Relaxed structures from a DFT study of COH adsorbed on Ru(0001)

They can include metastable forms and reference structures, such as a clean host or a free molecule. Learned potentials proposed many of the starting structures, and made any amorphous part.

A slab (CHORu64), relaxed in rev-vdW-DF2 with the first 32 atoms held:
67
Lattice="10.8425 0 0 -5.4212 9.3898 0 0 0 22.5" pbc="T T F"
Ru 0 1.565 6
Ru 2.711 1.565 6
Ru 5.421 1.565 6
Ru 8.132 1.565 6
Ru -1.355 3.912 6
Ru 1.355 3.912 6
Ru 4.066 3.912 6
Ru 6.777 3.912 6
Ru -2.711 6.26 6
Ru 0 6.26 6
Ru 2.711 6.26 6
Ru 5.421 6.26 6
Ru -4.066 8.607 6
Ru -1.355 8.607 6
Ru 1.355 8.607 6
Ru 4.066 8.607 6
Ru 1.355 0.783 8.138
Ru 4.066 0.783 8.138
Ru 6.777 0.783 8.138
Ru 9.487 0.783 8.138
Ru 0 3.13 8.138
Ru 2.711 3.13 8.138
Ru 5.421 3.13 8.138
Ru 8.132 3.13 8.138
Ru -1.355 5.477 8.138
Ru 1.355 5.477 8.138
Ru 4.066 5.477 8.138
Ru 6.777 5.477 8.138
Ru -2.711 7.825 8.138
Ru 0 7.825 8.138
Ru 2.711 7.825 8.138
Ru 5.421 7.825 8.138
Ru 0.001 1.564 10.27
Ru 2.716 1.562 10.267
Ru 5.428 1.563 10.268
Ru 8.142 1.568 10.274
Ru -1.349 3.911 10.258
Ru 1.356 3.913 10.274
Ru 4.075 3.91 10.267
Ru 6.791 3.91 10.275
Ru -2.7 6.251 10.27
Ru 0.003 6.252 10.271
Ru 2.727 6.261 10.268
Ru 5.418 6.26 10.27
Ru -4.06 8.601 10.265
Ru -1.35 8.603 10.268
Ru 1.363 8.603 10.266
Ru 4.072 8.595 10.268
Ru 9.488 0.739 12.33
Ru 1.348 0.792 12.332
Ru 4.067 0.781 12.328
Ru 6.787 0.79 12.331
Ru 2.698 3.13 12.332
Ru 5.435 3.131 12.333
Ru 1.394 5.498 12.33
Ru 4.067 5.464 12.332
Ru 6.746 5.495 12.331
Ru -2.704 7.811 12.333
Ru -0.003 7.81 12.332
Ru 2.708 7.828 12.33
Ru 5.433 7.831 12.331
Ru 0.06 3.094 12.403
Ru 8.075 3.093 12.407
Ru -1.354 5.545 12.414
C -1.323 3.921 13.615
O -1.408 3.935 14.96
H -0.932 3.163 15.334

A slab (CHORu64), relaxed in rev-vdW-DF2 with the first 32 atoms held:
67
Lattice="10.8425 0 0 -5.4212 9.3898 0 0 0 22.5" pbc="T T F"
Ru 0 1.565 6
Ru 2.711 1.565 6
Ru 5.421 1.565 6
Ru 8.132 1.565 6
Ru -1.355 3.912 6
Ru 1.355 3.912 6
Ru 4.066 3.912 6
Ru 6.777 3.912 6
Ru -2.711 6.26 6
Ru 0 6.26 6
Ru 2.711 6.26 6
Ru 5.421 6.26 6
Ru -4.066 8.607 6
Ru -1.355 8.607 6
Ru 1.355 8.607 6
Ru 4.066 8.607 6
Ru 1.355 0.783 8.138
Ru 4.066 0.783 8.138
Ru 6.777 0.783 8.138
Ru 9.487 0.783 8.138
Ru 0 3.13 8.138
Ru 2.711 3.13 8.138
Ru 5.421 3.13 8.138
Ru 8.132 3.13 8.138
Ru -1.355 5.477 8.138
Ru 1.355 5.477 8.138
Ru 4.066 5.477 8.138
Ru 6.777 5.477 8.138
Ru -2.711 7.825 8.138
Ru 0 7.825 8.138
Ru 2.711 7.825 8.138
Ru 5.421 7.825 8.138
Ru 2.714 1.55 10.231
Ru -0.001 6.261 10.244
Ru 5.436 6.265 10.23
Ru 0.011 1.561 10.267
Ru 5.422 1.56 10.27
Ru 8.137 1.563 10.264
Ru -1.349 3.914 10.266
Ru 1.368 3.909 10.28
Ru 4.068 3.91 10.272
Ru 6.781 3.914 10.27
Ru -2.701 6.254 10.274
Ru 2.719 6.252 10.279
Ru -4.061 8.605 10.27
Ru -1.346 8.602 10.275
Ru 1.357 8.601 10.266
Ru 4.075 8.6 10.266
Ru 1.359 0.794 12.329
Ru 4.065 0.792 12.325
Ru 6.774 0.784 12.328
Ru 9.486 0.782 12.325
Ru -0.023 3.112 12.333
Ru 5.452 3.113 12.335
Ru 8.129 3.132 12.328
Ru -1.353 5.471 12.329
Ru 6.768 5.474 12.325
Ru -2.712 7.825 12.332
Ru 0.008 7.827 12.33
Ru 5.413 7.816 12.329
Ru 2.714 7.855 12.333
Ru 2.694 3.13 12.425
Ru 1.353 5.479 12.408
Ru 4.06 5.493 12.422
C 2.798 4.648 13.739
O 2.723 4.642 15.072
H 3.167 5.436 15.44
